Relaxed structures: Si0.3125Ge0.6875/Si on Si0.25Ge0.75(001)

Each layer is strained to the substrate's lattice, and an alloy is one quasirandom cell.

A superlattice of the two layers (Ge34Si62), relaxed in r2SCAN:
96
Lattice="7.9139 0 0 0 7.9139 0 0 0 32.6005" pbc="T T T"
Si 0.025 0.01 0.68
Ge 3.93 0 0.67
Si 0.001 3.947 0.659
Ge 3.957 3.958 0.657
Si 1.956 0.009 2.046
Ge 5.96 0.007 2.05
Ge 1.948 3.949 2.056
Ge 5.966 3.95 2.059
Ge 1.963 5.968 3.431
Ge 1.994 1.946 3.468
Ge 5.918 1.973 3.493
Ge 5.95 5.941 3.466
Ge 0.004 1.948 4.901
Si 3.951 1.974 4.861
Ge 3.945 5.94 4.852
Ge 0.011 5.969 4.887
Ge 3.951 0.027 6.259
Ge 3.945 3.93 6.253
Ge 0.01 3.967 6.278
Si 0.005 7.906 6.284
Ge 1.951 0.003 7.684
Ge 1.979 3.954 7.708
Ge 5.934 3.981 7.681
Ge 5.961 7.889 7.659
Si 1.942 1.973 9.066
Ge 5.974 1.969 9.072
Si 1.996 5.94 9.059
Si 5.919 5.944 9.065
Ge 3.926 1.968 10.406
Ge 0.006 5.939 10.435
Si 3.953 5.946 10.382
Si 0.032 1.974 10.457
Si 0.031 0.024 11.809
Si 0.006 3.932 11.785
Ge 3.953 3.988 11.772
Ge 3.926 7.881 11.802
Ge 5.96 0.005 13.17
Ge 1.954 3.957 13.177
Ge 5.961 3.95 13.169
Si 1.956 7.913 13.18
Ge 2.004 1.951 14.584
Ge 5.909 1.977 14.607
Ge 5.951 5.935 14.583
Ge 1.963 5.962 14.569
Ge 0.005 1.972 16.006
Si 3.951 1.974 15.994
Ge 0.004 5.942 16.02
Ge 3.953 5.94 15.988
Si 3.957 0.023 17.345
Si 3.951 3.934 17.336
Si 0 0.004 17.384
Si 0.006 3.953 17.373
Si 1.988 0.004 18.684
Si 5.926 0.004 18.683
Si 1.986 3.953 18.681
Si 5.928 3.953 18.67
Si 1.981 1.979 20.01
Si 5.932 1.981 20.006
Si 1.983 5.934 20.002
Si 5.93 5.933 19.998
Si -0.001 1.979 21.328
Si 3.957 1.979 21.333
Si -0.001 5.935 21.322
Si 3.957 5.935 21.33
Si 3.958 -0.001 22.654
Si 0 3.958 22.651
Si 3.957 3.958 22.655
Si 0 7.912 22.65
Si 1.978 0 23.977
Si 5.936 0 23.977
Si 1.978 3.957 23.977
Si 5.936 3.957 23.977
Si 1.979 1.979 25.302
Si 5.935 1.978 25.301
Si 1.98 5.935 25.303
Si 5.935 5.935 25.301
Si -0.001 1.979 26.625
Si 3.958 1.979 26.629
Si -0.001 5.935 26.623
Si 3.958 5.935 26.628
Si 0 -0.001 27.946
Si 7.912 3.958 27.948
Si 3.958 0 27.953
Si 3.959 3.957 27.956
Si 1.974 -0.001 29.272
Si 5.94 -0.001 29.274
Si 1.974 3.958 29.271
Si 5.941 3.958 29.282
Si 1.971 1.979 30.591
Si 5.944 1.974 30.602
Si 1.967 5.935 30.595
Si 5.948 5.94 30.606
Si 0.005 1.975 31.937
Si 3.953 1.977 31.896
Si 0.005 5.939 31.95
Si 3.953 5.939 31.897
